Relaxed structures: TiZnAl

In TiZnAl, every Al atom was replaced by Ga, In or Sn. Each began in the structure of TiZnAl, and the atoms and the lattice relaxed within its symmetry.

TiZnAl (P63/mmc), relaxed in r2SCAN+D3(BJ)-ATM (our DFT code):
{"group": "P6_3/mmc", "cell": {"a": 4.235, "c": 5.838}, "sites": [["Al", "2d", "1/3", "2/3", 0.75], ["Ti", "2a", 0, 0, 0], ["Zn", "2c", "1/3", "2/3", 0.25]]}

TiZnAl (P63/mmc), relaxed in HSE12s (our DFT code):
{"group": "P6_3/mmc", "cell": {"a": 4.283, "c": 5.822}, "sites": [["Al", "2d", "1/3", "2/3", 0.75], ["Ti", "2a", 0, 0, 0], ["Zn", "2c", "1/3", "2/3", 0.25]]}

TiZnGa (P63/mmc), relaxed in PBEsol (our DFT code):
{"group": "P6_3/mmc", "cell": {"a": 4.176, "c": 5.882}, "sites": [["Ga", "2d", "1/3", "2/3", 0.75], ["Ti", "2a", 0, 0, 0], ["Zn", "2c", "1/3", "2/3", 0.25]]}

TiZnGa (P63/mmc), relaxed in LDA (VASP):
{"group": "P6_3/mmc", "cell": {"a": 4.128, "c": 5.835}, "sites": [["Ga", "2d", "1/3", "2/3", 0.75], ["Ti", "2a", 0, 0, 0], ["Zn", "2c", "1/3", "2/3", 0.25]]}

TiZnGa (P63/mmc), relaxed in r2SCAN+D3(BJ)-ATM (our DFT code):
{"group": "P6_3/mmc", "cell": {"a": 4.18, "c": 5.902}, "sites": [["Ga", "2d", "1/3", "2/3", 0.75], ["Ti", "2a", 0, 0, 0], ["Zn", "2c", "1/3", "2/3", 0.25]]}

TiZnGa (P63/mmc), relaxed in HSE06 (our DFT code):
{"group": "P6_3/mmc", "cell": {"a": 4.235, "c": 5.865}, "sites": [["Ga", "2d", "1/3", "2/3", 0.75], ["Ti", "2a", 0, 0, 0], ["Zn", "2c", "1/3", "2/3", 0.25]]}

TiZnGa (P63/mmc), relaxed in HSE12s (our DFT code):
{"group": "P6_3/mmc", "cell": {"a": 4.244, "c": 5.853}, "sites": [["Ga", "2d", "1/3", "2/3", 0.75], ["Ti", "2a", 0, 0, 0], ["Zn", "2c", "1/3", "2/3", 0.25]]}

TiZnIn (P63/mmc), relaxed in PBEsol (our DFT code):
{"group": "P6_3/mmc", "cell": {"a": 4.453, "c": 5.991}, "sites": [["In", "2d", "1/3", "2/3", 0.75], ["Ti", "2a", 0, 0, 0], ["Zn", "2c", "1/3", "2/3", 0.25]]}

TiZnIn (P63/mmc), relaxed in LDA (VASP):
{"group": "P6_3/mmc", "cell": {"a": 4.401, "c": 5.94}, "sites": [["In", "2d", "1/3", "2/3", 0.75], ["Ti", "2a", 0, 0, 0], ["Zn", "2c", "1/3", "2/3", 0.25]]}

TiZnIn (P63/mmc), relaxed in r2SCAN+D3(BJ)-ATM (our DFT code):
{"group": "P6_3/mmc", "cell": {"a": 4.464, "c": 6.01}, "sites": [["In", "2d", "1/3", "2/3", 0.75], ["Ti", "2a", 0, 0, 0], ["Zn", "2c", "1/3", "2/3", 0.25]]}

TiZnIn (P63/mmc), relaxed in HSE06 (our DFT code):
{"group": "P6_3/mmc", "cell": {"a": 4.501, "c": 6.011}, "sites": [["In", "2d", "1/3", "2/3", 0.75], ["Ti", "2a", 0, 0, 0], ["Zn", "2c", "1/3", "2/3", 0.25]]}

TiZnIn (P63/mmc), relaxed in HSE12s (our DFT code):
{"group": "P6_3/mmc", "cell": {"a": 4.51, "c": 6.0}, "sites": [["In", "2d", "1/3", "2/3", 0.75], ["Ti", "2a", 0, 0, 0], ["Zn", "2c", "1/3", "2/3", 0.25]]}

TiZnSn (P63/mmc), spin-polarized, unstable to distortion according to a learned potential, relaxed in r2SCAN (our DFT code):
{"group": "P6_3/mmc", "cell": {"a": 4.614, "c": 5.82}, "sites": [["Sn", "2d", "1/3", "2/3", 0.75], ["Ti", "2a", 0, 0, 0], ["Zn", "2c", "1/3", "2/3", 0.25]]}

TiZnSn (P63/mmc), spin-polarized, unstable to distortion according to a learned potential, relaxed in PBEsol (our DFT code):
{"group": "P6_3/mmc", "cell": {"a": 4.55, "c": 5.82}, "sites": [["Sn", "2d", "1/3", "2/3", 0.75], ["Ti", "2a", 0, 0, 0], ["Zn", "2c", "1/3", "2/3", 0.25]]}

TiZnSn (P63/mmc), spin-polarized, unstable to distortion according to a learned potential, relaxed in LDA (VASP) (doubtful):
{"group": "P6_3/mmc", "cell": {"a": 4.49, "c": 5.783}, "sites": [["Sn", "2d", "1/3", "2/3", 0.75], ["Ti", "2a", 0, 0, 0], ["Zn", "2c", "1/3", "2/3", 0.25]]}

TiZnSn (P63/mmc), spin-polarized, unstable to distortion according to a learned potential, relaxed in r2SCAN+D3(BJ)-ATM (our DFT code):
{"group": "P6_3/mmc", "cell": {"a": 4.589, "c": 5.798}, "sites": [["Sn", "2d", "1/3", "2/3", 0.75], ["Ti", "2a", 0, 0, 0], ["Zn", "2c", "1/3", "2/3", 0.25]]}

TiZnSn (P63/mmc), spin-polarized, unstable to distortion according to a learned potential, relaxed in HSE06 (our DFT code):
{"group": "P6_3/mmc", "cell": {"a": 4.635, "c": 5.815}, "sites": [["Sn", "2d", "1/3", "2/3", 0.75], ["Ti", "2a", 0, 0, 0], ["Zn", "2c", "1/3", "2/3", 0.25]]}

TiZnSn (P63/mmc), spin-polarized, unstable to distortion according to a learned potential, relaxed in HSE12s (our DFT code) (doubtful):
{"group": "P6_3/mmc", "cell": {"a": 4.658, "c": 5.841}, "sites": [["Sn", "2d", "1/3", "2/3", 0.75], ["Ti", "2a", 0, 0, 0], ["Zn", "2c", "1/3", "2/3", 0.25]]}

TiZnSn (P63/mmc), held on the lattice of TiZnAl, relaxed in r2SCAN (our DFT code):
{"group": "P6_3/mmc", "cell": {"a": 4.251, "c": 5.867}, "sites": [["Sn", "2d", "1/3", "2/3", 0.75], ["Ti", "2a", 0, 0, 0], ["Zn", "2c", "1/3", "2/3", 0.25]]}

TiZnSn (P63/mmc), held on the lattice of TiZnAl, relaxed in PBEsol (our DFT code):
{"group": "P6_3/mmc", "cell": {"a": 4.235, "c": 5.828}, "sites": [["Sn", "2d", "1/3", "2/3", 0.75], ["Ti", "2a", 0, 0, 0], ["Zn", "2c", "1/3", "2/3", 0.25]]}

TiZnSn (P63/mmc), held on the lattice of TiZnAl, relaxed in LDA (VASP):
{"group": "P6_3/mmc", "cell": {"a": 4.193, "c": 5.783}, "sites": [["Sn", "2d", "1/3", "2/3", 0.75], ["Ti", "2a", 0, 0, 0], ["Zn", "2c", "1/3", "2/3", 0.25]]}

TiZnSn (P63/mmc), held on the lattice of TiZnAl, relaxed in r2SCAN+D3(BJ)-ATM (our DFT code):
{"group": "P6_3/mmc", "cell": {"a": 4.235, "c": 5.838}, "sites": [["Sn", "2d", "1/3", "2/3", 0.75], ["Ti", "2a", 0, 0, 0], ["Zn", "2c", "1/3", "2/3", 0.25]]}

TiZnSn (P63/mmc), held on the lattice of TiZnAl, relaxed in HSE06 (our DFT code):
{"group": "P6_3/mmc", "cell": {"a": 4.276, "c": 5.832}, "sites": [["Sn", "2d", "1/3", "2/3", 0.75], ["Ti", "2a", 0, 0, 0], ["Zn", "2c", "1/3", "2/3", 0.25]]}

TiZnSn (P63/mmc), held on the lattice of TiZnAl, relaxed in HSE12s (our DFT code):
{"group": "P6_3/mmc", "cell": {"a": 4.283, "c": 5.822}, "sites": [["Sn", "2d", "1/3", "2/3", 0.75], ["Ti", "2a", 0, 0, 0], ["Zn", "2c", "1/3", "2/3", 0.25]]}
